Relaxed structures from a DFT study of interstitial H near the interface of amorphous Al2O3 on amorphous InGaZnO4

They can include metastable forms and reference structures, such as a clean host or a free molecule. Learned potentials proposed many of the starting structures, and made any amorphous part.

A periodic cell (Al52Ga20HIn20O158Zn20, charge +1), relaxed in r2SCAN:
271
Lattice="11 0 0 0 11 0 0 0 25.6374" pbc="T T T"
O 7.609 9.521 0.232
O 0.292 9.921 0.232
Ga 8.327 3.751 0.325
In 2.558 3.947 0.489
O 5.716 7.191 0.637
Zn 6.979 0.293 0.712
Zn 3.569 0.538 0.695
Ga 5.699 5.306 1.125
O 8.955 5.341 1.099
In 3.572 7.535 1.112
O 1.388 7.724 1.118
In 9.438 9.104 1.081
O 5.827 3.251 1.17
O 3.837 5.413 1.233
In 10.947 6.146 1.175
O 3.095 2.22 1.624
O 9.101 2.661 1.613
O 3.359 9.792 1.579
O 0.417 0.964 1.741
Zn 0.004 2.886 1.661
Zn 1.477 9.661 1.846
O 0.942 4.478 2.166
O 5.802 0.303 2.318
O 9.658 7.541 2.54
O 8.806 10.616 2.469
Ga 5.797 2.129 2.576
O 6.392 5.556 2.886
Zn 8.455 5.822 2.985
Ga 10.384 0.306 3.107
O 4.314 7.688 3.099
Ga 2.845 2.035 3.429
Zn 8.861 2.874 3.524
O 0.408 9.724 3.493
In 4.287 9.878 3.487
O 1.075 6.72 3.689
O 7.171 2.075 3.804
O 4.595 2.683 3.893
Zn 5.006 4.696 4.033
Ga 1.342 4.875 3.97
Ga 10.752 7.974 3.981
O 2.892 0.348 4.093
In 7.404 10.929 4.156
O 1.613 3.002 4.337
O 9.359 4.551 4.261
Zn 2.891 7.115 4.302
In 6.049 7.331 4.324
O 6.053 9.394 4.428
O 10.104 1.467 4.499
O 3.207 5.18 4.564
O 7.944 6.888 5.012
Zn 1.618 10.193 5.038
O 2.981 8.843 5.127
Ga 5.692 2.409 5.527
O 6.187 4.206 5.547
O 8.786 10.068 5.504
Zn 0.114 2.956 5.662
O 10.667 8.117 5.776
O 6.572 0.881 5.94
O 0.847 4.911 5.886
In 8.295 4.978 5.985
O 5.044 6.815 6.125
In 2.778 4.051 6.395
In 9.779 0.551 6.529
O 4.113 2.322 6.585
In 8.687 8.242 6.626
O 0.84 10.748 6.726
Zn 0.293 6.529 6.753
O 9.694 2.646 7.02
In 3.877 8.293 6.954
Zn 2.71 0.927 7.126
O 1.47 2.531 7.173
O 4.133 10.396 7.32
Zn 5.647 5.395 7.391
O 9.414 6.291 7.398
O 1.75 7.676 7.607
In 6.343 10.82 7.681
O 7.421 4.445 7.81
O 7.019 8.802 7.79
Ga 0.808 9.285 7.89
O 3.99 4.509 8.029
O 8.42 0.414 8.167
In 8.066 2.561 8.521
O 6.055 1.882 8.633
Ga 4.39 2.715 8.557
O 10.103 9.024 8.586
In 0.232 3.053 8.806
Zn 8.534 5.518 9.042
O 3.308 1.171 9.12
O 4.185 8.322 9.061
Ga 3.86 10.216 9.232
O 5.915 6.111 9.274
O 1.937 9.757 9.344
O 10.93 1.096 9.483
Zn 2.243 7.594 9.584
O 9.43 3.811 9.65
In 6.299 8.146 9.66
O 5.683 10.395 9.817
O 1.689 3.894 10.003
In 9.332 10.957 10.037
Zn 1.619 0.512 10.105
Ga 9.981 7.902 10.116
O 8.308 7.074 10.223
Ga 4.684 5.28 10.342
O 4.533 3.413 10.38
O 0.477 6.916 10.368
Zn 6.08 1.283 10.55
O 8.032 1.536 10.588
O 3.19 6.399 10.765
Ga 2.874 2.996 11.187
O 9.755 9.366 11.287
In 1.205 5.323 11.596
O 2.162 1.391 11.685
In 9.174 2.866 11.724
O 3.388 9.36 11.803
O 5.429 5.923 12.017
Zn 7.52 6.285 11.964
Ga 4.221 7.505 11.964
O 5.897 8.477 11.951
O 5.201 1.222 12.234
O 10.951 3.677 12.253
O 8.11 4.545 12.397
Zn 5.009 10.323 12.369
O 2.833 4.22 12.532
O 10.1 1.055 12.717
Ga 0.919 1.266 13.017
Ga 9.797 8.935 13.09
O 8.305 7.745 13.212
Ga 2.288 9.121 13.297
Zn 4.348 4.886 13.422
O 0.547 8.274 13.399
O 3.253 7.364 13.498
O 0.613 5.604 13.649
Ga 5.924 2.035 13.677
O 7.78 2.184 13.752
Ga 6.692 8.435 13.757
O 1.516 10.749 13.883
O 5.867 3.838 14.022
Al 0.057 3.992 14.041
Al 7.745 4.061 14.053
O 6.252 10.188 14.052
O 0.964 2.499 14.335
Al 0.66 6.989 14.638
O 9.487 9.936 14.582
In 9.308 1.067 14.761
O 9.437 3.808 14.835
O 7.468 5.578 15.041
O 3.115 9.245 15.095
O 5.739 7.609 15.216
O 4.123 5.701 15.331
Al 3.647 7.517 15.31
O 5.318 1.448 15.367
O 10.215 7.242 15.598
Al 1.935 10.447 15.615
Al 6.188 10.929 15.653
O 3.069 3.4 15.82
Al 5.823 5.689 15.815
O 1.978 6.787 15.751
Al 8.658 6.49 16.032
Al 9.83 8.979 16.049
Al 1.406 2.517 16.075
O 0.667 4.262 16.102
Al 2.454 5.051 16.07
O 7.829 0.31 16.209
O 2.245 0.993 16.303
Al 4.597 2.762 16.395
O 8.191 8.24 16.359
O 0.469 9.672 16.362
O 10.527 1.867 16.474
Al 9.826 3.576 16.656
O 5.74 4.103 16.772
O 5.542 9.757 16.793
Al 6.513 8.215 16.921
O 8.075 2.816 17.23
O 8.935 5.152 17.196
O 3.967 7.672 17.283
O 6.641 6.387 17.37
Al 7.28 4.331 17.607
O 2.733 10.172 17.721
Al 7.905 1.158 17.756
O 2.529 5.209 17.847
Al 4.192 9.319 17.83
O 4.296 1.938 17.917
Al 2.636 1.055 18.135
O 1.539 2.571 18.061
Al 0.986 9.588 18.07
Al 2.727 6.881 18.304
O 10.32 3.514 18.497
O 6.49 0.549 18.645
Al 10.881 1.786 18.631
Al 1.156 4.302 18.615
O 1.373 7.955 18.564
O 10.183 9.094 18.552
O 6.738 8.501 18.713
O 0.86 0.2 18.84
O 9.314 0.815 18.76
O 0.129 5.749 18.902
Al 7.208 6.789 19.134
Al 9.464 5.046 19.199
O 7.462 4.736 19.328
O 8.943 6.831 19.332
Al 10.693 7.442 19.266
Al 5.116 1.527 19.456
O 4.56 9.358 19.629
Al 9.478 10.299 19.649
Al 6.387 9.988 19.759
O 3.341 0.909 19.889
O 3.463 6.744 19.92
O 1.892 4.227 20.331
O 5.956 6.395 20.354
O 0.434 1.91 20.454
O 5.968 2.815 20.466
O 7.986 10.163 20.505
Al 0.966 0.194 20.718
Al 4.845 7.777 20.694
Al 6.17 4.632 20.762
O 5.572 0.358 20.875
O 9.767 4.709 20.938
O 2.085 9.759 20.871
Al 3.767 10.497 20.929
Al 2.941 5.479 21.025
O 0.096 7.484 21.003
O 10.439 10.359 21.086
Al 1.292 2.998 21.466
O 6.186 8.762 21.497
O 4.378 4.613 21.672
Al 6.611 1.654 21.801
Al 0.043 5.789 21.802
Al 1.651 8.166 21.763
O 3.628 8.184 22.003
O 1.822 6.274 22.14
Al 7.587 9.611 22.13
O 8.263 2.353 22.25
O 7.186 4.862 22.303
Al 8.884 4.183 22.382
O 0.993 0.453 22.542
O 2.689 2.42 22.485
O 0.438 3.98 22.633
O 3.877 10.894 22.769
Al 4.146 3.315 22.856
Al 10.603 10.24 22.875
O 7.012 0.113 23.003
O 9.057 9.087 22.994
O 5.602 2.353 23.121
O 9.763 5.949 23.086
Al 2.467 0.82 23.305
O 0.765 8.845 23.278
Al 4.135 8.062 23.639
Al 6.672 5.743 23.733
O 4.98 6.411 23.706
Al 5.377 10.884 23.742
Al 9.282 7.481 23.76
Al 8.703 1.722 23.872
H 4.358 5.721 24.001
O 10.001 0.541 24.195
O 9.32 3.545 24.204
O 7.544 7.208 24.163
Al 0.107 3.941 24.33
O 5.399 9.149 24.26
O 4.093 3.625 24.608
O 2.84 8.049 24.767
O 2.164 0.541 24.974
Al 5.719 2.682 25.018
Al 1.038 8.395 25.019
O 6.705 4.614 25.094
O 5.191 0.853 25.227
O 7.504 1.976 25.184
O 0.992 5.171 25.201
O 10.249 7.673 25.236
O 0.607 2.59 25.348
Al 6.592 8.27 25.252
Al 0.453 0.753 25.507

A periodic cell (Al52Ga20HIn20O158Zn20, charge +1), relaxed in r2SCAN:
271
Lattice="11 0 0 0 11 0 0 0 25.6374" pbc="T T T"
O 7.62 9.523 0.185
O 0.3 9.93 0.228
Ga 8.337 3.748 0.315
In 2.459 3.8 0.425
Zn 6.974 0.267 0.708
Zn 3.575 0.554 0.682
O 3.903 5.492 0.695
O 5.813 7.255 0.76
In 9.431 9.102 1.05
Ga 5.848 5.346 1.087
O 8.988 5.319 1.145
O 1.431 7.737 1.124
In 3.643 7.704 1.063
O 5.796 3.259 1.176
In 10.98 6.159 1.181
O 9.075 2.65 1.624
O 3.355 9.842 1.616
O 0.403 0.977 1.735
O 3.096 2.208 1.659
Zn 10.962 2.898 1.681
Zn 1.461 9.668 1.843
O 0.996 4.455 2.145
O 5.814 0.3 2.337
O 9.658 7.554 2.526
O 8.802 10.602 2.459
Ga 5.804 2.131 2.577
O 6.359 5.514 2.892
Zn 8.493 5.833 3.019
Ga 10.374 0.302 3.098
O 4.273 7.638 3.068
Ga 2.841 2.02 3.461
Zn 8.851 2.862 3.539
O 0.408 9.727 3.497
In 4.273 9.877 3.526
O 1.034 6.689 3.668
O 7.164 2.071 3.824
O 4.594 2.663 3.905
Ga 1.321 4.85 3.973
Ga 10.739 7.979 3.972
O 2.889 0.344 4.146
Zn 5.016 4.661 4.085
In 7.394 10.907 4.135
O 1.591 2.986 4.347
O 9.39 4.527 4.278
Zn 2.85 7.097 4.274
In 6.033 7.298 4.294
O 6.05 9.352 4.401
O 10.094 1.45 4.499
O 3.199 5.16 4.525
O 7.941 6.846 4.971
O 2.973 8.816 5.112
Zn 1.602 10.169 5.053
Ga 5.691 2.374 5.533
O 8.771 10.05 5.495
O 6.2 4.17 5.571
Zn 0.1 2.947 5.676
O 10.66 8.107 5.765
O 6.539 0.826 5.922
O 0.856 4.911 5.892
In 8.305 4.949 5.997
O 5.039 6.786 6.105
In 2.772 4.038 6.394
In 9.764 0.535 6.524
O 4.104 2.308 6.583
In 8.678 8.224 6.612
O 0.827 10.737 6.733
Zn 0.293 6.529 6.754
In 3.876 8.268 6.946
O 9.671 2.636 7.011
Zn 2.704 0.915 7.122
O 1.46 2.523 7.178
O 4.12 10.373 7.308
Zn 5.649 5.384 7.402
O 9.409 6.282 7.388
O 1.747 7.674 7.603
In 6.343 10.798 7.682
O 7.423 4.442 7.826
O 7.01 8.774 7.777
Ga 0.805 9.283 7.907
O 3.987 4.498 8.016
O 8.415 0.401 8.167
In 8.065 2.553 8.532
O 6.053 1.872 8.623
Ga 4.387 2.706 8.557
O 10.098 9.012 8.586
In 0.236 3.043 8.821
O 3.308 1.156 9.113
Zn 8.544 5.512 9.05
O 4.184 8.307 9.052
Ga 3.857 10.201 9.223
O 5.907 6.103 9.278
O 1.937 9.746 9.355
O 10.936 1.079 9.476
Zn 2.244 7.581 9.584
O 9.437 3.802 9.653
In 6.299 8.135 9.663
O 5.686 10.382 9.799
O 1.694 3.89 10.008
In 9.333 10.953 10.043
Zn 1.625 0.504 10.114
Ga 9.981 7.898 10.123
O 8.308 7.069 10.224
O 4.532 3.408 10.376
Ga 4.689 5.275 10.363
O 0.475 6.905 10.36
Zn 6.079 1.266 10.545
O 8.032 1.533 10.586
O 3.193 6.397 10.771
Ga 2.877 2.995 11.196
O 9.758 9.362 11.289
In 1.202 5.318 11.602
O 2.164 1.39 11.688
In 9.172 2.857 11.741
O 3.389 9.362 11.806
O 5.433 5.925 12.026
Zn 7.525 6.289 11.977
Ga 4.223 7.507 11.969
O 5.899 8.479 11.951
O 5.204 1.218 12.23
O 10.953 3.67 12.26
O 8.113 4.546 12.397
Zn 5 10.323 12.392
O 2.84 4.223 12.534
O 10.102 1.044 12.715
Ga 0.92 1.262 13.022
Ga 9.801 8.942 13.097
O 8.306 7.754 13.211
Ga 2.289 9.121 13.303
Zn 4.349 4.889 13.438
O 0.548 8.275 13.398
O 3.256 7.364 13.501
O 0.601 5.608 13.643
Ga 5.928 2.033 13.674
O 7.786 2.183 13.741
Ga 6.695 8.439 13.764
O 1.522 10.749 13.888
O 5.872 3.835 14.017
Al 0.06 3.993 14.054
Al 7.745 4.064 14.055
O 6.252 10.193 14.055
O 0.967 2.496 14.335
Al 0.657 6.989 14.638
O 9.492 9.94 14.589
In 9.311 1.071 14.769
O 9.433 3.802 14.838
O 7.469 5.585 15.037
O 3.123 9.248 15.093
O 5.742 7.615 15.219
O 4.129 5.706 15.336
Al 3.651 7.521 15.316
O 5.321 1.452 15.365
O 10.215 7.244 15.601
Al 1.946 10.449 15.624
O 1.981 6.789 15.744
Al 6.188 10.934 15.659
O 3.073 3.406 15.819
Al 5.829 5.7 15.824
Al 8.655 6.495 16.04
Al 1.409 2.521 16.076
O 0.667 4.267 16.082
Al 2.454 5.056 16.072
Al 9.836 8.982 16.059
O 7.83 0.317 16.212
O 2.251 0.999 16.305
Al 4.601 2.767 16.398
O 8.194 8.248 16.358
O 0.477 9.673 16.363
O 10.531 1.871 16.475
Al 9.822 3.576 16.661
O 5.746 4.109 16.771
O 5.542 9.761 16.796
Al 6.519 8.225 16.929
O 8.076 2.815 17.237
O 8.933 5.152 17.195
O 3.967 7.675 17.286
O 6.647 6.397 17.37
Al 7.281 4.33 17.617
O 2.738 10.174 17.713
Al 7.906 1.157 17.765
O 2.525 5.215 17.846
Al 4.197 9.32 17.841
O 4.301 1.942 17.918
Al 2.642 1.059 18.137
O 1.543 2.581 18.06
Al 0.992 9.59 18.073
Al 2.733 6.883 18.315
O 10.323 3.518 18.499
O 6.493 0.547 18.649
Al 10.887 1.791 18.636
Al 1.16 4.309 18.628
O 1.377 7.957 18.566
O 10.188 9.099 18.55
O 6.746 8.508 18.716
O 0.87 0.204 18.839
O 9.322 0.819 18.759
O 0.127 5.752 18.905
Al 7.21 6.794 19.141
Al 9.463 5.051 19.206
O 7.464 4.745 19.332
O 8.946 6.838 19.332
Al 10.697 7.447 19.272
Al 5.121 1.53 19.46
O 4.563 9.361 19.635
Al 9.486 10.305 19.652
Al 6.393 9.987 19.778
O 3.345 0.907 19.888
O 3.467 6.747 19.927
O 1.893 4.244 20.336
O 5.96 6.404 20.358
O 0.447 1.914 20.453
O 5.975 2.819 20.462
O 7.998 10.176 20.512
Al 0.98 0.199 20.721
Al 4.848 7.781 20.711
Al 6.159 4.639 20.777
O 5.576 0.367 20.883
O 9.758 4.718 20.947
O 2.092 9.763 20.874
Al 3.773 10.5 20.939
Al 2.953 5.487 21.045
O 0.103 7.487 21.007
O 10.451 10.366 21.086
Al 1.308 3.003 21.463
O 6.197 8.784 21.485
O 4.386 4.609 21.661
Al 6.599 1.669 21.809
Al 0.055 5.785 21.8
Al 1.669 8.168 21.77
O 3.636 8.185 22.013
O 1.824 6.279 22.15
Al 7.601 9.617 22.136
O 8.26 2.352 22.248
O 7.176 4.87 22.313
Al 8.859 4.19 22.382
O 1.004 0.46 22.549
O 2.704 2.439 22.474
O 0.447 3.975 22.628
O 3.883 10.918 22.769
Al 4.149 3.354 22.889
Al 10.615 10.239 22.872
O 7.013 0.115 23.018
O 9.07 9.081 22.997
O 5.624 2.403 23.133
O 9.807 5.929 23.113
Al 2.482 0.848 23.304
O 0.77 8.848 23.278
Al 4.17 7.917 23.636
Al 6.586 5.767 23.724
Al 5.372 10.825 23.744
O 4.985 6.395 23.82
Al 9.3 7.465 23.763
Al 8.678 1.705 23.866
O 10 0.547 24.197
O 9.303 3.541 24.207
O 7.585 7.177 24.179
Al 0.069 3.982 24.309
O 5.386 9.116 24.265
O 4.032 3.437 24.664
O 2.857 8.117 24.762
O 2.161 0.591 24.98
Al 5.699 2.626 25.03
Al 1.057 8.406 25.012
O 6.746 4.641 25.126
O 5.206 0.804 25.231
O 7.496 1.97 25.197
O 0.99 5.174 25.2
O 10.278 7.67 25.241
Al 6.607 8.245 25.215
O 0.585 2.62 25.349
H 4.047 5.598 25.355
Al 0.44 0.764 25.496

A periodic cell (Al52Ga20HIn20O158Zn20, charge -1), relaxed in r2SCAN:
271
Lattice="11 0 0 0 11 0 0 0 25.6374" pbc="T T T"
O 7.515 9.453 0.261
O 0.243 9.933 0.342
Ga 8.171 3.785 0.424
In 2.502 3.95 0.477
O 5.658 7.183 0.626
Zn 6.859 0.225 0.667
Zn 3.492 0.546 0.696
Ga 5.634 5.323 1.063
In 10.88 6.141 1.117
In 3.56 7.542 1.054
O 1.363 7.695 1.134
In 9.354 9.093 1.088
O 5.892 3.261 1.207
O 8.879 5.367 1.168
O 3.777 5.399 1.297
O 3.303 9.829 1.631
O 3.088 2.23 1.655
O 9.013 2.684 1.685
Zn 10.912 2.922 1.71
O 0.387 1.007 1.829
Zn 1.442 9.595 1.901
O 0.876 4.517 2.184
O 5.801 0.287 2.388
O 8.779 10.591 2.522
Ga 5.772 2.12 2.584
O 9.633 7.556 2.569
O 6.344 5.579 2.875
Zn 8.421 5.841 3.018
Ga 10.349 0.299 3.142
O 4.284 7.717 3.079
Ga 2.815 2.036 3.44
O 0.389 9.731 3.548
In 4.268 9.896 3.5
Zn 8.812 2.877 3.579
O 1.054 6.742 3.761
O 7.111 2.095 3.869
O 4.57 2.696 3.902
Zn 4.97 4.696 3.98
Ga 1.317 4.895 3.972
Ga 10.72 7.984 4.002
O 2.907 0.385 4.193
In 7.363 10.919 4.163
O 1.592 3.022 4.345
O 9.339 4.551 4.307
Zn 2.881 7.131 4.277
In 6.013 7.325 4.29
O 10.07 1.464 4.539
O 6.012 9.386 4.49
O 3.188 5.191 4.572
O 7.913 6.897 5.011
O 2.966 8.847 5.141
Zn 1.611 10.201 5.052
Ga 5.715 2.421 5.5
O 6.155 4.238 5.55
O 8.752 10.065 5.52
Zn 0.093 2.962 5.661
O 10.639 8.124 5.805
O 0.833 4.904 5.912
O 6.579 0.891 5.972
In 8.251 4.997 5.995
O 5.042 6.823 6.124
In 2.776 4.045 6.379
In 9.765 0.538 6.535
O 4.135 2.332 6.588
In 8.657 8.241 6.623
Zn 0.274 6.527 6.747
O 0.823 10.748 6.74
In 3.88 8.297 6.946
Zn 2.735 0.927 7.09
O 9.709 2.627 7.054
O 1.482 2.515 7.16
O 4.134 10.397 7.326
Zn 5.624 5.387 7.37
O 9.386 6.294 7.407
O 1.746 7.67 7.603
In 6.338 10.82 7.693
O 7.405 4.424 7.82
O 7.008 8.804 7.805
Ga 0.8 9.274 7.878
O 3.972 4.511 8.035
O 8.418 0.403 8.184
In 8.071 2.551 8.528
Ga 4.392 2.712 8.545
O 6.058 1.878 8.648
O 10.096 9.023 8.579
In 0.239 3.044 8.787
Zn 8.523 5.502 9.044
O 3.309 1.168 9.113
O 4.184 8.325 9.059
Ga 3.855 10.217 9.237
O 5.905 6.111 9.255
O 1.93 9.75 9.341
O 10.93 1.102 9.5
O 9.44 3.808 9.647
Zn 2.243 7.599 9.572
In 6.294 8.14 9.663
O 5.677 10.397 9.83
O 1.708 3.868 9.986
In 9.338 10.955 10.044
Zn 1.622 0.513 10.093
Ga 9.976 7.887 10.087
O 8.303 7.068 10.213
Ga 4.678 5.272 10.324
O 0.472 6.899 10.331
O 4.544 3.403 10.371
Zn 6.081 1.295 10.558
O 8.04 1.532 10.598
O 3.192 6.404 10.752
Ga 2.888 2.977 11.186
O 9.767 9.349 11.262
In 1.221 5.31 11.557
O 2.193 1.363 11.68
In 9.206 2.857 11.721
O 3.41 9.368 11.798
O 5.918 8.475 11.947
O 5.439 5.922 11.991
Zn 7.522 6.281 11.956
Ga 4.238 7.504 11.951
O 5.219 1.223 12.247
O 10.984 3.665 12.228
O 8.127 4.542 12.361
Zn 5.037 10.322 12.365
O 2.87 4.231 12.501
O 10.142 1.043 12.697
Ga 0.959 1.236 13.027
Ga 9.828 8.912 13.054
O 8.324 7.742 13.185
Ga 2.328 9.127 13.309
Zn 4.378 4.879 13.421
O 0.583 8.273 13.36
O 3.295 7.372 13.49
O 0.624 5.611 13.581
Ga 5.959 2.033 13.685
O 7.819 2.184 13.729
Ga 6.721 8.437 13.761
O 1.543 10.732 13.919
O 5.908 3.837 13.99
Al 0.116 3.992 14.024
Al 7.782 4.069 14.026
O 6.287 10.195 14.046
O 1.077 2.524 14.276
O 9.528 9.931 14.528
Al 0.697 6.976 14.586
In 9.332 1.055 14.741
O 9.477 3.84 14.784
O 7.499 5.586 15.006
O 3.155 9.234 15.098
O 5.781 7.612 15.213
O 4.176 5.705 15.313
Al 3.681 7.51 15.318
O 5.369 1.455 15.379
O 10.255 7.234 15.545
O 2.013 6.779 15.684
Al 1.984 10.424 15.672
Al 6.223 10.927 15.662
O 3.127 3.412 15.814
Al 5.872 5.704 15.82
Al 1.459 2.502 16.035
O 0.719 4.268 16.028
Al 8.696 6.484 16.005
Al 9.877 8.973 15.978
Al 2.499 5.064 16.05
O 7.872 0.292 16.2
O 2.325 0.992 16.277
O 10.557 1.871 16.33
O 8.25 8.248 16.3
Al 4.637 2.764 16.423
O 0.474 9.677 16.395
Al 9.867 3.559 16.606
O 5.792 4.113 16.763
O 5.572 9.736 16.772
Al 6.593 8.23 16.92
O 8.119 2.804 17.18
O 8.997 5.149 17.155
O 6.726 6.399 17.344
O 3.992 7.646 17.305
Al 7.339 4.321 17.598
O 2.745 10.149 17.674
Al 7.947 1.152 17.753
O 2.58 5.253 17.809
Al 4.223 9.309 17.823
O 4.335 1.942 17.936
O 1.547 2.547 17.966
Al 1.007 9.604 18.119
Al 2.679 1.051 18.155
O 10.364 3.514 18.436
Al 2.799 6.877 18.413
O 6.531 0.533 18.624
Al 1.263 4.271 18.585
O 1.423 7.951 18.554
O 9.39 0.837 18.721
Al 10.95 1.82 18.708
O 6.914 8.519 18.666
O 10.26 9.109 18.669
O 0.922 0.234 18.868
O 0.228 5.716 18.979
Al 7.289 6.796 19.143
Al 9.525 5.026 19.173
O 7.555 4.715 19.304
O 9.041 6.817 19.325
Al 10.786 7.438 19.278
Al 5.148 1.467 19.486
O 4.656 9.3 19.554
Al 9.526 10.358 19.691
Al 6.464 9.945 19.765
O 3.41 0.82 19.877
O 2.153 3.969 20.091
O 3.41 6.739 20.099
O 5.963 6.327 20.249
O 0.483 2.006 20.462
O 6.048 2.75 20.47
O 8.033 10.345 20.54
Al 4.962 7.76 20.737
Al 1.002 0.31 20.781
Al 6.219 4.578 20.787
O 5.598 0.282 20.89
O 9.789 4.709 20.914
O 2.066 9.833 20.891
Al 2.946 5.272 20.989
O 0.255 7.477 21.038
Al 3.831 10.397 21.032
O 10.479 10.413 21.126
O 6.477 8.642 21.292
Al 1.181 3.271 21.529
O 4.44 4.538 21.646
Al 10.928 5.864 21.73
Al 6.587 1.607 21.871
Al 1.561 8.426 21.858
O 4.035 8.728 21.925
O 1.504 5.144 22.045
Al 7.611 9.657 22.125
O 8.251 2.268 22.346
O 7.274 4.817 22.287
Al 9.002 4.009 22.382
O 0.963 0.516 22.591
O 2.552 2.611 22.602
H 2.394 7.237 22.588
O 10.814 3.375 22.724
O 3.826 0.132 22.807
Al 4.108 3.373 22.937
Al 10.556 10.366 22.932
O 6.905 0.059 23.042
O 9.051 9.13 23.02
O 9.835 6.003 23.096
O 5.585 2.401 23.152
Al 2.401 0.989 23.356
O 5.032 6.549 23.44
O 0.674 8.987 23.359
Al 4.04 7.98 23.519
Al 6.562 5.764 23.637
Al 9.256 7.498 23.775
Al 5.271 10.851 23.785
Al 8.695 1.78 24.005
O 7.558 7.168 24.181
O 9.966 0.562 24.306
O 5.288 9.152 24.289
O 9.164 3.576 24.435
Al 10.971 3.855 24.377
O 4.034 3.484 24.716
O 2.81 8.161 24.787
O 2.089 0.566 25.01
Al 5.681 2.657 25.034
O 6.59 4.639 25.077
Al 1.014 8.456 25.055
O 7.427 1.906 25.249
O 0.909 5.12 25.161
Al 6.501 8.221 25.162
O 5.135 0.831 25.282
O 10.225 7.698 25.261
O 0.553 2.59 25.46
Al 0.411 0.761 25.598
